Relaxed crystal structures

Pb2VO2F5 (P-1), relaxed in PBE:
{"group": "P-1", "cell": {"a": 5.955, "b": 7.396, "c": 8.252, "alpha": 100.06, "beta": 109.78, "gamma": 109.29}, "sites": [["Pb", "2i", 0.0044, 0.2405, 0.3884], ["Pb", "2i", 0.3126, 0.7911, 0.2406], ["V", "2i", 0.3919, 0.3106, 0.0952], ["O", "2i", 0.0984, 0.2392, 0.0952], ["O", "2i", 0.4703, 0.8222, 0.7985], ["F", "2i", 0.1344, 0.595, 0.4038], ["F", "2i", 0.2688, 0.0195, 0.4925], ["F", "2i", 0.2746, 0.1481, 0.854], ["F", "2i", 0.2965, 0.5295, 0.9606], ["F", "2i", 0.4497, 0.4495, 0.6994]]}

PbF2 (P41212), relaxed in PBE:
{"group": "P4_12_12", "cell": {"a": 5.497, "c": 8.06}, "sites": [["Pb", "4a", -0.018, -0.018, 0], ["F", "8b", 0.1585, 0.2208, 0.2123]]}

Pb3OF4 (C2), relaxed in PBE:
{"group": "C2", "cell": {"a": 14.113, "b": 5.956, "c": 8.267, "beta": 107.45}, "sites": [["Pb", "4c", 0.0084, -0.002, 0.223], ["Pb", "4c", 0.1362, 0.5, 0.0416], ["Pb", "4c", 0.1817, 0.5582, 0.591], ["O", "2a", 0, 0.2239, 0], ["O", "2a", 0, 0.7357, 0], ["F", "4c", 0.1646, 0.2839, 0.3529], ["F", "4c", 0.1893, 0.8216, 0.2909], ["F", "4c", 0.1001, 0.3349, 0.7473], ["F", "4c", 0.1627, 0.7877, 0.8309]]}

Pb5O2F6 (Cm), relaxed in PBE:
{"group": "Cm", "cell": {"a": 5.886, "b": 17.799, "c": 5.96, "beta": 93.16}, "sites": [["Pb", "2a", 0, 0, 0], ["Pb", "4b", 0.1249, 0.3216, 0.9735], ["Pb", "4b", 0.1498, 0.1752, 0.405], ["O", "4b", 0.401, 0.2506, 0.1938], ["F", "4b", 0.2753, 0.0884, 0.081], ["F", "4b", 0.3457, 0.4173, 0.2479], ["F", "4b", 0.4023, 0.2614, 0.6965]]}

Pb5O2F6 (P1), relaxed in PBE:
{"group": "P1", "cell": {"a": 7.77, "b": 7.513, "c": 5.865, "alpha": 68.52, "beta": 65.37, "gamma": 78.4}, "sites": [["Pb", "1a", 0.258, 0.086, 0.828], ["Pb", "1a", 0.7425, 1.0479, 0.1365], ["Pb", "1a", 0.0492, 0.825, 0.5707], ["Pb", "1a", 0.9318, 0.3444, 0.3871], ["Pb", "1a", 0.546, 0.6201, 0.0362], ["O", "1a", 0.0063, 0.0818, 0.2065], ["O", "1a", -0.0014, 0.0779, 0.709], ["F", "1a", 0.3843, 0.9072, 0.1806], ["F", "1a", 0.269, 0.7717, 0.8656], ["F", "1a", 0.6472, 0.3051, 0.3925], ["F", "1a", 0.7309, 0.3855, 0.8153], ["F", "1a", 0.7081, 0.8277, 0.6308], ["F", "1a", 0.8021, 0.7052, 0.0768]]}

Sr5O2F6 (Cm), no spin, relaxed in PBE:
{"group": "Cm", "cell": {"a": 12.754, "b": 6.165, "c": 8.983, "beta": 132.96}, "sites": [["Sr", "2a", 0, 0, 0], ["Sr", "2a", 0.1174, 0, 0.4912], ["Sr", "2a", 0.3829, 0, 0.134], ["Sr", "2a", 0.6021, 0, 0.7325], ["Sr", "2a", 0.722, 0, 0.2761], ["O", "4b", 0.069, 0.2511, 0.2518], ["F", "4b", 0.1518, 0.2544, 0.9877], ["F", "4b", 0.2794, 0.2526, 0.8002], ["F", "4b", 0.4396, 0.2504, 0.4522]]}

PbVOF5 (I4), relaxed in PBE:
{"group": "I4", "cell": {"a": 6.052, "c": 8.773}, "sites": [["V", "2a", 0, 0, 0], ["Pb", "2a", 0, 0, 0.502], ["O", "2a", 0, 0, 0.1817], ["F", "2a", 0, 0, 0.7569], ["F", "8c", 0.1717, 0.2501, 0.9721]]}

PbVOF5 (Ima2), relaxed in PBE:
{"group": "Ima2", "cell": {"a": 8.715, "b": 11.668, "c": 8.56}, "sites": [["Pb", "4a", 0, 0, 0.25], ["V", "4b", 0.25, 0.7309, 0.0494], ["O", "4b", 0.25, 0.6792, 0.2194], ["F", "4b", 0.25, 0.0687, 0.285], ["F", "8c", 0.1064, 0.8452, 0.0607], ["F", "8c", 0.1046, 0.6475, 0.945]]}

PbVO2F3 (Cc), relaxed in PBE:
{"group": "Cc", "cell": {"a": 9.259, "b": 8.753, "c": 8.857, "beta": 116.72}, "sites": [["Pb", "4a", 0.012, 0.5133, 0.018], ["V", "4a", 0.012, 0.1175, 0.2499], ["O", "4a", 0.0039, 0.2368, 0.1046], ["O", "4a", 1.0307, 0.2151, 0.4145], ["F", "4a", 0.1871, -0.0021, 0.3118], ["F", "4a", 0.8274, 0.0088, 0.1696], ["F", "4a", 0.0699, 0.5678, 0.3033]]}
